Relaxed point defects in MgCd7O8 (P3m1)

Each is one defect in a periodic cell, named by the atoms that it adds and removes. Nearby atoms may have rearranged, and its site needn't be the most stable one. Unless it was free, the lattice is the bulk crystal's, which may come from another functional.

Co in place of one Mg atom (Cd42CoMg5O48, charge -1, atomic moments summing to 3.7 μB), loosely relaxed in r2SCAN:
96
Lattice="0 0 -11.1953 0 -12.4411 0 -10.7743 -6.2206 0" pbc="T T T"
O -7.18 -12.441 -9.254
O -10.773 -6.242 -9.315
O -3.592 -6.22 -9.254
O -8.962 -15.573 -9.04
O -10.773 -12.417 -9.036
O -3.579 -12.419 -9.049
O -1.81 -9.353 -9.041
O -9.003 -9.337 -9.045
O -5.362 -9.346 -9.037
O -7.193 -6.199 -9.048
O -5.41 -3.126 -9.037
O -1.769 -3.116 -9.045
Cd -10.773 -14.514 -8.436
Cd -7.187 -14.461 -8.417
Cd -8.927 -11.432 -8.418
Cd -5.427 -11.438 -8.418
Cd -1.747 -11.435 -8.413
Cd -10.773 -8.258 -8.399
Cd -7.176 -8.297 -8.442
Cd -3.585 -8.24 -8.418
Cd -9.024 -5.215 -8.414
Cd -5.344 -5.218 -8.417
Cd -1.844 -5.21 -8.419
Cd -3.596 -2.076 -8.443
O -7.188 -14.339 -6.196
O -8.826 -11.484 -6.198
O -5.536 -11.493 -6.197
O -1.638 -11.494 -6.202
O -7.188 -8.292 -6.23
O 0.001 -8.3 -6.223
O -3.585 -8.118 -6.196
O -9.134 -5.273 -6.203
O -5.237 -5.274 -6.196
O -1.946 -5.264 -6.198
O -3.585 -2.072 -6.23
O 0.001 -1.89 -6.197
Cd -5.419 -15.568 -5.665
Cd -10.773 -12.403 -5.665
Cd -3.59 -12.403 -5.652
Cd -5.353 -9.347 -5.665
Cd -7.183 -6.182 -5.651
Mg -10.773 -18.658 -5.605
Cd -8.944 -15.571 -5.646
Mg -7.183 -12.439 -5.612
Cd -1.829 -9.351 -5.646
Cd -9.011 -9.348 -5.642
Mg -3.589 -6.219 -5.612
Cd -1.762 -3.127 -5.643
O -7.184 -12.444 -3.659
O -10.772 -6.226 -3.655
O -3.587 -6.225 -3.659
O -8.952 -15.58 -3.421
O -10.773 -12.416 -3.445
O -3.585 -12.416 -3.428
O -5.359 -9.35 -3.445
O -1.819 -9.36 -3.421
O -9.013 -9.342 -3.419
O -7.187 -6.195 -3.428
O -5.413 -3.13 -3.445
O -1.759 -3.122 -3.42
Cd -10.773 -14.514 -2.874
Cd -7.176 -8.303 -2.871
Cd -3.596 -2.082 -2.87
Cd -7.178 -14.459 -2.819
Cd -8.929 -11.439 -2.819
Cd -5.437 -11.437 -2.822
Cd -1.742 -11.445 -2.821
Cd -10.773 -8.232 -2.799
Cd -3.593 -8.239 -2.818
Cd -9.028 -5.223 -2.819
Cd -5.334 -5.216 -2.822
Cd -1.842 -5.218 -2.819
O -3.589 -14.505 -0.654
O -7.185 -8.285 -0.654
O 0.001 -8.299 -0.657
O -9.21 -17.734 -0.577
O -7.186 -14.343 -0.595
O -8.827 -11.486 -0.594
O -5.528 -11.493 -0.598
O -1.561 -11.513 -0.578
O -3.586 -8.122 -0.595
O -5.244 -5.273 -0.597
O -1.944 -5.266 -0.595
O 0.001 -1.833 -0.541
Cd -8.954 -15.554 -0.053
Cd -10.773 -12.412 -0.059
Cd -3.583 -12.405 -0.064
Cd -8.988 -9.349 -0.058
Cd -5.361 -9.345 -0.06
Cd -1.819 -9.334 -0.054
Cd -7.188 -6.185 -0.064
Cd -5.412 -3.125 -0.06
Cd -1.785 -3.128 -0.058
Mg -7.178 -12.44 -0.011
Co -10.773 -6.228 -0.009
Mg -3.593 -6.219 -0.011

Co in place of one Mg atom (Cd42CoMg5O48, atomic moments summing to 3.1 μB), loosely relaxed in r2SCAN:
96
Lattice="0 0 -11.1953 0 -12.4411 0 -10.7743 -6.2206 0" pbc="T T T"
O -10.755 -18.643 -9.312
O -7.183 -12.44 -9.254
O -3.589 -6.223 -9.254
O -1.811 -9.354 -9.053
O -9.006 -9.331 -9.051
O -8.964 -15.569 -9.045
O -3.576 -12.419 -9.041
O -5.363 -9.345 -9.035
O -7.189 -6.201 -9.04
O 0 -6.195 -9.034
O -5.409 -3.124 -9.034
O -1.768 -3.109 -9.044
Cd -7.188 -14.459 -8.421
Cd -8.929 -11.424 -8.419
Cd -5.43 -11.439 -8.42
Cd -1.749 -11.428 -8.407
Cd -7.18 -8.3 -8.44
Cd -0.001 -8.291 -8.441
Cd -10.772 -8.237 -8.414
Cd -3.585 -8.241 -8.419
Cd -9.004 -5.199 -8.396
Cd -5.339 -5.217 -8.42
Cd -1.844 -5.204 -8.42
Cd -3.593 -2.077 -8.438
O -7.188 -14.345 -6.199
O -8.826 -11.486 -6.198
O -5.531 -11.496 -6.199
O -1.639 -11.495 -6.199
O -7.187 -8.292 -6.227
O 0 -8.302 -6.228
O -10.773 -8.114 -6.204
O -3.585 -8.123 -6.198
O -9.132 -5.274 -6.193
O -5.242 -5.276 -6.198
O -1.946 -5.265 -6.198
O -3.584 -2.072 -6.226
Cd -10.773 -12.406 -5.668
Cd -5.354 -9.351 -5.668
Cd -5.418 -3.129 -5.67
Cd -8.945 -15.57 -5.643
Mg -7.181 -12.442 -5.614
Cd -3.59 -12.406 -5.644
Cd -1.827 -9.35 -5.645
Cd -9.012 -9.349 -5.649
Cd -7.182 -6.185 -5.641
Mg -3.591 -6.221 -5.614
Cd -1.759 -3.129 -5.645
Mg 0.001 -0.001 -5.602
O -7.18 -12.443 -3.658
O -3.59 -6.221 -3.658
O -10.772 -6.223 -3.65
O -8.952 -15.579 -3.418
O -10.772 -12.412 -3.447
O -3.582 -12.41 -3.421
O -1.817 -9.353 -3.422
O -9.006 -9.341 -3.424
O -5.359 -9.346 -3.448
O -7.194 -6.188 -3.414
O -5.413 -3.127 -3.45
O -1.763 -3.122 -3.421
Cd -10.771 -14.508 -2.872
Cd -7.173 -8.3 -2.872
Cd -3.598 -2.079 -2.875
Cd -7.177 -14.457 -2.82
Cd -8.927 -11.437 -2.824
Cd -5.437 -11.431 -2.82
Cd -1.74 -11.435 -2.816
Cd -10.772 -8.235 -2.82
Cd -3.592 -8.237 -2.823
Cd -9.036 -5.216 -2.807
Cd -5.333 -5.21 -2.821
Cd -1.842 -5.218 -2.82
O -7.193 -8.296 -0.655
O 0 -8.304 -0.655
O -3.588 -2.078 -0.658
O -7.184 -14.345 -0.596
O -1.586 -11.554 -0.569
O -8.833 -11.481 -0.599
O -5.531 -11.49 -0.596
O -3.584 -8.134 -0.597
O -5.241 -5.275 -0.596
O -1.941 -5.27 -0.596
O -0.022 -1.815 -0.578
O -9.186 -5.314 -0.545
Cd -8.951 -15.557 -0.06
Cd -10.772 -12.416 -0.057
Cd -3.604 -12.425 -0.056
Cd -9.009 -9.344 -0.063
Cd -5.363 -9.345 -0.058
Cd -1.815 -9.348 -0.066
Cd -7.17 -6.202 -0.054
Cd -5.413 -3.127 -0.058
Cd -1.782 -3.134 -0.057
Mg -7.185 -12.438 -0.012
Co -10.769 -6.219 -0.003
Mg -3.589 -6.227 -0.012

Co in place of one Mg atom (Cd84CoMg11O96, charge +2, atomic moments summing to 4.8 μB), relaxed in r2SCAN:
192
Lattice="7.1829 -12.4411 0 -7.1829 -12.4411 0 0 0 -16.7929" pbc="T T T"
Co 0 0.001 -16.77
O -0.001 0 -14.959
O -0.001 -12.441 -14.847
O -3.593 -6.221 -14.848
O 3.591 -6.22 -14.848
O -3.621 -12.415 -14.661
O 3.619 -12.415 -14.658
O -5.379 -9.369 -14.662
O 5.377 -9.368 -14.66
O -1.76 -3.1 -14.658
O 1.756 -3.099 -14.659
O -0.001 -18.642 -14.65
O -1.78 -15.561 -14.65
O 1.778 -15.561 -14.649
O -1.827 -9.348 -14.629
O 1.826 -9.347 -14.628
O -0.001 -6.186 -14.629
Cd -0.001 -20.726 -14.036
Cd -1.84 -17.65 -14.006
Cd 1.839 -17.651 -14.006
Cd -3.584 -14.52 -14.035
Cd -0.001 -14.465 -14.006
Cd 3.581 -14.52 -14.032
Cd -5.401 -11.412 -13.951
Cd -1.751 -11.439 -14.004
Cd 1.748 -11.438 -14.004
Cd 5.398 -11.411 -13.951
Cd -0.001 -8.295 -14.045
Cd -3.599 -8.239 -14.005
Cd 3.596 -8.237 -14.004
Cd -1.849 -5.209 -14.003
Cd 1.847 -5.208 -14.003
Cd -0.002 -2.059 -13.953
O 0 -20.747 -11.837
O -1.943 -17.709 -11.79
O 1.943 -17.709 -11.79
O -3.602 -14.508 -11.836
O 3.601 -14.508 -11.834
O 0 -14.345 -11.79
O -5.55 -11.497 -11.777
O -1.656 -11.495 -11.792
O 1.656 -11.495 -11.791
O 5.549 -11.497 -11.777
O 0 -8.293 -11.836
O -3.601 -8.127 -11.792
O 3.601 -8.126 -11.792
O -1.945 -5.258 -11.791
O 1.945 -5.258 -11.791
O -0.001 -1.885 -11.778
Cd 0 -18.63 -11.24
Cd -1.769 -15.566 -11.239
Cd 1.769 -15.566 -11.237
Cd -3.586 -12.411 -11.207
Mg 0 -12.441 -11.202
Cd 3.585 -12.411 -11.206
Cd -5.36 -9.34 -11.207
Cd -1.826 -9.347 -11.243
Cd 1.825 -9.347 -11.242
Cd 5.359 -9.339 -11.207
Mg -3.592 -6.22 -11.202
Cd 0 -6.185 -11.242
Mg 3.592 -6.22 -11.202
Cd -1.774 -3.128 -11.208
Cd 1.772 -3.128 -11.208
Mg -0.001 0.001 -11.145
O 0 -12.436 -9.247
O -3.587 -6.223 -9.248
O 3.587 -6.223 -9.248
O -0.001 0.001 -9.196
O 0 -18.644 -9.024
O -1.78 -15.56 -9.024
O 1.781 -15.559 -9.021
O -3.599 -12.415 -8.999
O 3.599 -12.415 -8.998
O -5.368 -9.35 -8.999
O -1.823 -9.346 -9.027
O 1.823 -9.346 -9.026
O 5.368 -9.35 -8.999
O 0 -6.19 -9.026
O -1.769 -3.117 -9
O 1.769 -3.116 -9
Cd 0 -8.294 -8.458
Cd 0 -20.733 -8.413
Cd -1.847 -17.654 -8.415
Cd 1.847 -17.654 -8.415
Cd -3.591 -14.515 -8.413
Cd 0 -14.455 -8.415
Cd 3.591 -14.515 -8.411
Cd -5.435 -11.432 -8.353
Cd -1.744 -11.432 -8.397
Cd 1.743 -11.432 -8.396
Cd 5.433 -11.431 -8.354
Cd -3.59 -8.235 -8.398
Cd 3.589 -8.234 -8.397
Cd -1.847 -5.215 -8.397
Cd 1.846 -5.215 -8.398
Cd -0.001 -2.019 -8.355
O 0.001 -20.739 -6.193
O -1.945 -17.71 -6.193
O 1.948 -17.709 -6.192
O -3.595 -14.51 -6.193
O 3.599 -14.509 -6.191
O 0.002 -14.339 -6.192
O -1.647 -11.491 -6.172
O 1.65 -11.491 -6.171
O 0.002 -8.292 -6.242
O -3.593 -8.12 -6.173
O 3.596 -8.12 -6.172
O -1.944 -5.265 -6.172
O 1.947 -5.265 -6.173
O -5.531 -11.486 -6.124
O 5.533 -11.486 -6.125
O 0.001 -1.904 -6.127
Cd 0.002 -18.613 -5.668
Cd -1.755 -15.572 -5.668
Cd 1.758 -15.571 -5.667
Cd -1.82 -9.343 -5.663
Cd 1.823 -9.344 -5.663
Cd 0.002 -6.188 -5.663
Mg -3.587 -18.658 -5.605
Mg 3.59 -18.658 -5.605
Mg -7.182 -12.44 -5.576
Cd -3.578 -12.402 -5.626
Mg 0.001 -12.443 -5.604
Cd 3.581 -12.401 -5.623
Cd -5.348 -9.336 -5.627
Cd 5.351 -9.337 -5.626
Cd -1.768 -3.136 -5.625
Cd 1.771 -3.136 -5.627
O -3.585 -18.657 -3.65
O 3.588 -18.657 -3.65
O 0.001 -12.445 -3.649
O 0 0 -3.608
O 0.002 -18.621 -3.443
O -1.76 -15.569 -3.443
O 1.765 -15.568 -3.442
O -3.591 -12.409 -3.379
O 3.595 -12.408 -3.376
O -5.359 -9.346 -3.38
O -1.815 -9.342 -3.44
O 1.818 -9.342 -3.44
O 5.363 -9.345 -3.379
O 0.001 -6.196 -3.44
O -1.765 -3.123 -3.378
O 1.769 -3.122 -3.38
Cd 0.002 -20.706 -2.885
Cd -3.567 -14.527 -2.885
Cd 3.572 -14.526 -2.884
Cd -5.429 -11.427 -2.853
Cd 0.002 -8.293 -2.873
Cd -1.841 -17.651 -2.822
Cd 1.845 -17.65 -2.821
Cd 0.002 -14.459 -2.821
Cd -1.728 -11.42 -2.825
Cd 1.73 -11.42 -2.823
Cd 5.431 -11.426 -2.849
Cd -3.571 -8.227 -2.826
Cd 3.573 -8.227 -2.826
Cd -1.842 -5.233 -2.824
Cd 1.844 -5.232 -2.826
Cd 0.002 -2.023 -2.846
O 0.001 -20.746 -0.661
O -3.602 -14.507 -0.662
O 3.605 -14.506 -0.66
O 0.001 -8.293 -0.655
O -1.948 -17.712 -0.598
O 1.951 -17.711 -0.598
O 0.002 -14.336 -0.598
O -1.653 -11.486 -0.595
O 1.654 -11.485 -0.593
O -3.591 -8.129 -0.596
O 3.593 -8.128 -0.596
O -1.937 -5.265 -0.594
O 1.939 -5.264 -0.596
O -5.676 -11.569 -0.539
O 5.677 -11.567 -0.536
O 0.001 -1.741 -0.534
Cd 0.002 -18.616 -0.07
Cd -1.757 -15.57 -0.07
Cd 1.761 -15.57 -0.069
Cd -3.55 -12.432 -0.06
Cd 3.551 -12.432 -0.058
Cd -5.359 -9.297 -0.061
Cd 5.362 -9.295 -0.058
Cd -1.81 -3.149 -0.057
Cd 1.813 -3.149 -0.058
Mg 0.001 -12.439 -0.006
Cd -1.814 -9.34 -0.049
Cd 1.816 -9.34 -0.048
Mg -3.589 -6.221 -0.007
Cd 0.002 -6.197 -0.048
Mg 3.591 -6.22 -0.007

Co in place of one Mg atom (Cd42CoMg5O48, charge +2, atomic moments summing to 4.7 μB), relaxed in HSE06:
96
Lattice="0 0 -11.1953 0 -12.4411 0 -10.7743 -6.2206 0" pbc="T T T"
Co -10.773 -6.222 -11.175
O 0 -0.001 -9.378
O -7.185 -12.443 -9.253
O -3.592 -6.223 -9.253
O -8.978 -15.584 -9.064
O -3.564 -12.427 -9.058
O -1.798 -9.363 -9.062
O -9.007 -9.318 -9.06
O -7.212 -6.204 -9.062
O -1.771 -3.096 -9.057
O -5.368 -9.343 -9.035
O -0.001 -6.197 -9.036
O -5.406 -3.121 -9.034
Cd -7.193 -14.463 -8.426
Cd -8.929 -11.425 -8.423
Cd -5.43 -11.439 -8.425
Cd -1.802 -11.401 -8.364
Cd -7.173 -8.299 -8.422
Cd 0.001 -8.283 -8.426
Cd -3.584 -8.242 -8.423
Cd -8.974 -5.181 -8.364
Cd -5.347 -5.218 -8.427
Cd -1.848 -5.205 -8.424
Cd -3.603 -2.079 -8.412
Cd -0.001 -2.081 -8.367
O -10.773 -14.53 -6.224
O -7.193 -14.36 -6.21
O -8.836 -11.477 -6.208
O -5.516 -11.496 -6.21
O -1.647 -11.493 -6.189
O -7.192 -8.291 -6.22
O -3.579 -8.139 -6.208
O -9.127 -5.273 -6.188
O -5.256 -5.275 -6.212
O -1.937 -5.256 -6.209
O -3.579 -2.07 -6.211
O 0.001 -1.904 -6.191
Cd -5.354 -9.354 -5.679
Cd 0 -6.187 -5.68
Cd -5.42 -3.132 -5.678
Cd -8.946 -15.558 -5.626
Mg -7.181 -12.443 -5.626
Cd -3.602 -12.412 -5.621
Cd -8.998 -9.358 -5.626
Cd -1.826 -9.337 -5.625
Cd -7.17 -6.193 -5.625
Mg -3.592 -6.222 -5.626
Cd -1.772 -3.139 -5.623
Mg -0.001 -0.004 -5.592
O -7.18 -12.442 -3.659
O -3.59 -6.22 -3.659
O 0 -0.001 -3.624
O -10.772 -12.408 -3.461
O -5.358 -9.347 -3.461
O -5.409 -3.124 -3.459
O -8.957 -15.573 -3.395
O -3.579 -12.408 -3.391
O -1.81 -9.351 -3.395
O -9.005 -9.334 -3.397
O -7.191 -6.19 -3.394
O -1.761 -3.116 -3.394
Cd -10.771 -14.486 -2.88
Cd -1.75 -11.426 -2.862
Cd -7.158 -8.305 -2.883
Cd -10.771 -8.244 -2.859
Cd -9.022 -5.209 -2.869
Cd -3.607 -2.082 -2.884
Cd -7.165 -14.454 -2.836
Cd -8.93 -11.443 -2.84
Cd -5.445 -11.422 -2.833
Cd -3.602 -8.234 -2.839
Cd -5.325 -5.2 -2.834
Cd -1.84 -5.225 -2.836
O -10.772 -14.532 -0.664
O -7.194 -8.289 -0.666
O -3.575 -2.067 -0.667
O -7.177 -14.365 -0.608
O -8.844 -11.486 -0.611
O -5.519 -11.481 -0.606
O -3.592 -8.142 -0.611
O -5.252 -5.26 -0.607
O -1.925 -5.266 -0.608
O -1.492 -11.581 -0.54
O -10.772 -7.947 -0.539
O -9.28 -5.361 -0.544
Cd -8.951 -15.505 -0.053
Cd -10.771 -12.421 -0.052
Cd -5.366 -9.342 -0.051
Cd -1.819 -9.281 -0.051
Cd -7.127 -6.225 -0.051
Mg -7.181 -12.444 -0.018
Cd -3.645 -12.448 -0.048
Cd -8.943 -9.381 -0.048
Mg -3.59 -6.223 -0.018
Cd -1.827 -3.16 -0.047
Cd -5.4 -3.121 -0.049

Co in place of one Mg atom (Cd42CoMg5O48, charge +1, atomic moments summing to 3.8 μB), loosely relaxed in HSE06:
96
Lattice="0 0 -11.1953 0 -12.4411 0 -10.7743 -6.2206 0" pbc="T T T"
O -0.031 -12.436 -9.328
O -7.182 -12.445 -9.249
O -3.592 -6.223 -9.249
O -8.97 -15.578 -9.054
O -1.777 -3.111 -9.052
O -10.773 -12.418 -9.032
O -3.581 -12.425 -9.047
O -1.803 -9.351 -9.041
O -8.998 -9.329 -9.038
O -5.369 -9.341 -9.036
O -7.204 -6.2 -9.045
O -5.405 -3.122 -9.035
Cd -9.023 -17.645 -8.408
Cd -10.77 -14.509 -8.431
Cd -7.19 -14.467 -8.425
Cd -8.927 -11.427 -8.417
Cd -5.43 -11.434 -8.426
Cd -1.783 -11.415 -8.386
Cd -7.177 -8.294 -8.428
Cd -3.586 -8.244 -8.423
Cd -5.347 -5.216 -8.426
Cd -1.845 -5.206 -8.422
Cd -3.596 -2.078 -8.428
Cd -0.005 -2.043 -8.409
O -10.773 -14.522 -6.224
O -7.187 -14.356 -6.207
O -8.835 -11.481 -6.198
O -5.518 -11.494 -6.207
O -1.647 -11.493 -6.192
O -7.188 -8.293 -6.22
O -3.582 -8.137 -6.204
O -9.126 -5.273 -6.205
O -5.251 -5.273 -6.206
O -1.937 -5.262 -6.202
O -3.584 -2.072 -6.22
O 0.001 -1.91 -6.207
Cd -10.773 -12.408 -5.664
Cd -5.355 -9.352 -5.67
Cd -5.418 -3.131 -5.668
Cd -8.946 -15.568 -5.646
Mg -7.179 -12.443 -5.617
Cd -3.592 -12.41 -5.634
Cd -9.005 -9.351 -5.635
Cd -1.822 -9.347 -5.638
Mg -10.772 -6.229 -5.601
Cd -7.18 -6.189 -5.638
Mg -3.592 -6.224 -5.617
Cd -1.766 -3.132 -5.638
O -7.18 -12.44 -3.651
O -3.592 -6.22 -3.651
O -0.002 -0.007 -3.637
O -5.363 -9.343 -3.451
O -8.959 -15.567 -3.423
O -5.409 -15.562 -3.449
O -3.576 -12.408 -3.408
O -1.812 -9.355 -3.413
O -9.004 -9.336 -3.41
O -7.19 -6.19 -3.414
O 0 -6.193 -3.446
O -1.769 -3.117 -3.414
Cd -10.773 -14.503 -2.869
Cd -3.6 -14.517 -2.874
Cd -7.17 -8.298 -2.872
Cd -9.029 -17.649 -2.848
Cd -7.177 -14.459 -2.828
Cd -8.932 -11.437 -2.828
Cd -5.436 -11.425 -2.827
Cd -1.739 -11.432 -2.819
Cd -3.595 -8.24 -2.831
Cd -5.335 -5.203 -2.825
Cd -1.842 -5.215 -2.827
Cd 0 -2.022 -2.834
O -10.765 -14.52 -0.655
O -7.185 -8.291 -0.658
O -3.573 -2.072 -0.659
O -7.191 -14.37 -0.603
O -8.837 -11.486 -0.604
O -5.519 -11.486 -0.603
O -3.585 -8.138 -0.606
O -10.73 -8.016 -0.568
O -9.207 -5.353 -0.592
O -5.252 -5.261 -0.601
O -1.93 -5.252 -0.602
O -1.571 -11.523 -0.535
Cd -8.959 -15.568 -0.061
Cd -10.773 -12.414 -0.052
Cd -5.362 -9.342 -0.055
Cd -7.159 -6.21 -0.05
Cd -5.403 -3.119 -0.053
Cd -1.772 -3.124 -0.057
Mg -7.18 -12.45 -0.016
Cd -3.614 -12.433 -0.05
Co -0.013 -12.437 -0.006
Cd -8.966 -9.365 -0.043
Cd -1.811 -9.308 -0.046
Mg -3.589 -6.22 -0.016

Co in place of one Mg atom (Cd42CoMg5O48, atomic moments summing to 2.9 μB), relaxed in HSE06:
96
Lattice="0 0 -11.1953 0 -12.4411 0 -10.7743 -6.2206 0" pbc="T T T"
O -10.773 -18.66 -9.233
O -7.182 -12.439 -9.245
O -3.589 -6.22 -9.245
O -8.96 -15.559 -9.034
O -10.773 -12.418 -9.029
O -3.591 -12.421 -9.034
O -8.994 -9.34 -9.035
O -5.367 -9.341 -9.028
O -1.812 -9.339 -9.035
O -7.18 -6.2 -9.034
O -5.406 -3.121 -9.028
O -1.778 -3.12 -9.036
Cd -10.773 -14.513 -8.44
Cd -7.183 -14.458 -8.419
Cd -8.931 -11.429 -8.42
Cd -5.433 -11.431 -8.42
Cd -1.756 -11.425 -8.424
Cd -7.182 -8.294 -8.441
Cd -3.59 -8.239 -8.42
Cd -9.015 -5.204 -8.424
Cd -5.338 -5.211 -8.419
Cd -1.841 -5.209 -8.421
Cd -3.592 -2.074 -8.441
Cd 0.001 -2.028 -8.425
O -10.772 -14.521 -6.232
O -7.183 -14.353 -6.198
O -8.836 -11.485 -6.199
O -5.525 -11.49 -6.199
O -1.653 -11.488 -6.205
O -7.184 -8.296 -6.232
O -10.773 -8.132 -6.206
O -3.587 -8.134 -6.198
O -9.117 -5.268 -6.205
O -5.245 -5.27 -6.198
O -1.935 -5.266 -6.199
O -3.588 -2.076 -6.232
Cd -10.772 -12.414 -5.658
Cd -3.587 -12.413 -5.651
Cd -5.36 -9.348 -5.657
Cd -5.412 -3.128 -5.656
Cd -1.766 -3.126 -5.651
Cd -8.95 -15.571 -5.648
Mg -7.181 -12.442 -5.609
Cd -1.82 -9.351 -5.648
Cd -9.006 -9.345 -5.649
Mg -10.772 -6.221 -5.615
Cd -7.183 -6.192 -5.649
Mg -3.589 -6.223 -5.608
O -10.773 -6.22 -3.654
O -7.183 -12.441 -3.645
O -3.589 -6.222 -3.645
O -8.958 -15.566 -3.431
O -3.587 -12.417 -3.434
O -9.002 -9.34 -3.433
O -5.365 -9.345 -3.441
O -1.815 -9.346 -3.432
O -7.184 -6.197 -3.432
O 0.001 -6.196 -3.441
O -5.41 -3.124 -3.44
O -1.772 -3.119 -3.434
Cd -7.179 -8.297 -2.86
Cd 0.001 -8.291 -2.86
Cd -3.595 -2.076 -2.861
Cd -7.182 -14.461 -2.82
Cd -8.933 -11.431 -2.822
Cd -5.432 -11.431 -2.822
Cd -1.743 -11.435 -2.821
Cd -3.591 -8.242 -2.821
Cd -9.028 -5.213 -2.822
Cd -5.339 -5.211 -2.821
Cd -1.84 -5.21 -2.822
Cd 0 -2.013 -2.821
O -7.18 -14.356 -0.6
O -8.838 -11.49 -0.602
O -5.527 -11.487 -0.601
O -1.666 -11.482 -0.6
O -7.179 -8.299 -0.649
O 0.001 -8.293 -0.649
O -10.772 -8.146 -0.599
O -3.593 -8.135 -0.601
O -9.106 -5.261 -0.601
O -5.245 -5.266 -0.6
O -1.934 -5.269 -0.602
O -3.593 -2.079 -0.65
Cd -8.956 -15.557 -0.053
Cd -10.773 -12.416 -0.051
Cd -3.6 -12.425 -0.053
Cd -8.991 -9.351 -0.054
Cd -5.362 -9.347 -0.05
Cd -1.816 -9.336 -0.054
Cd -7.173 -6.204 -0.053
Cd -1.781 -3.13 -0.054
Mg -7.182 -12.444 -0.012
Co -10.772 -6.222 -0.02
Mg -3.59 -6.223 -0.012
Cd -5.411 -3.127 -0.049

Co in place of one Mg atom (Cd42CoMg5O48, charge -1, atomic moments summing to 3.3 μB), relaxed in HSE06:
96
Lattice="0 0 -11.1953 0 -12.4411 0 -10.7743 -6.2206 0" pbc="T T T"
O -7.181 -12.442 -9.246
O -10.773 -6.222 -9.237
O -3.591 -6.221 -9.246
O -8.96 -15.56 -9.034
O -10.773 -12.419 -9.028
O -3.592 -12.422 -9.034
O -8.993 -9.344 -9.034
O -5.366 -9.343 -9.029
O -1.812 -9.34 -9.034
O -7.18 -6.201 -9.034
O -5.406 -3.122 -9.029
O -1.779 -3.123 -9.034
Cd -10.773 -14.514 -8.438
Cd -7.182 -14.461 -8.419
Cd -8.929 -11.433 -8.419
Cd -5.432 -11.432 -8.419
Cd -1.757 -11.427 -8.426
Cd -10.773 -8.253 -8.426
Cd -7.181 -8.295 -8.441
Cd -3.59 -8.24 -8.419
Cd -9.015 -5.206 -8.426
Cd -5.339 -5.212 -8.418
Cd -1.842 -5.212 -8.419
Cd -3.592 -2.075 -8.441
O -7.184 -14.351 -6.198
O -8.834 -11.486 -6.198
O -5.527 -11.489 -6.198
O -1.65 -11.488 -6.208
O -7.183 -8.295 -6.232
O 0.001 -8.297 -6.23
O -10.773 -8.129 -6.208
O -3.589 -8.13 -6.198
O -9.121 -5.268 -6.208
O -5.245 -5.269 -6.197
O -1.937 -5.265 -6.198
O -3.589 -2.075 -6.232
Cd -8.951 -15.571 -5.651
Cd -10.773 -12.411 -5.654
Cd -3.586 -12.411 -5.651
Cd -1.821 -9.351 -5.651
Cd -9.007 -9.344 -5.65
Cd -5.359 -9.347 -5.655
Cd -7.186 -6.191 -5.651
Cd -5.413 -3.126 -5.655
Cd -1.765 -3.124 -5.65
Mg -7.181 -12.442 -5.608
Mg -10.773 -6.222 -5.616
Mg -3.59 -6.221 -5.608
O -10.773 -6.223 -3.657
O -7.182 -12.443 -3.646
O -3.59 -6.222 -3.646
O -8.957 -15.569 -3.435
O -10.773 -12.416 -3.438
O -3.587 -12.418 -3.435
O -9.001 -9.342 -3.434
O -5.364 -9.345 -3.439
O -1.815 -9.348 -3.435
O -7.185 -6.198 -3.435
O -5.409 -3.125 -3.439
O -1.771 -3.121 -3.434
Cd -10.773 -14.514 -2.861
Cd -7.18 -8.297 -2.859
Cd -3.592 -2.077 -2.859
Cd -7.182 -14.463 -2.82
Cd -8.931 -11.432 -2.819
Cd -5.431 -11.433 -2.821
Cd -1.743 -11.436 -2.823
Cd -10.773 -8.235 -2.821
Cd -3.59 -8.243 -2.82
Cd -9.029 -5.216 -2.822
Cd -5.34 -5.213 -2.821
Cd -1.84 -5.212 -2.82
O -10.773 -14.512 -0.649
O -7.18 -14.351 -0.601
O -8.836 -11.489 -0.6
O -5.529 -11.486 -0.602
O -1.665 -11.48 -0.6
O -7.178 -8.297 -0.648
O -10.773 -8.144 -0.599
O -3.592 -8.13 -0.6
O -9.107 -5.26 -0.6
O -5.242 -5.265 -0.601
O -1.935 -5.268 -0.6
O -3.594 -2.077 -0.648
Cd -8.956 -15.554 -0.053
Cd -3.599 -12.422 -0.053
Cd -8.99 -9.35 -0.052
Cd -5.361 -9.346 -0.051
Cd -1.816 -9.333 -0.053
Cd -7.172 -6.202 -0.052
Cd -5.411 -3.126 -0.051
Cd -1.782 -3.129 -0.052
Cd -10.773 -12.414 -0.05
Mg -7.181 -12.442 -0.011
Co -10.773 -6.221 -0.024
Mg -3.59 -6.221 -0.011
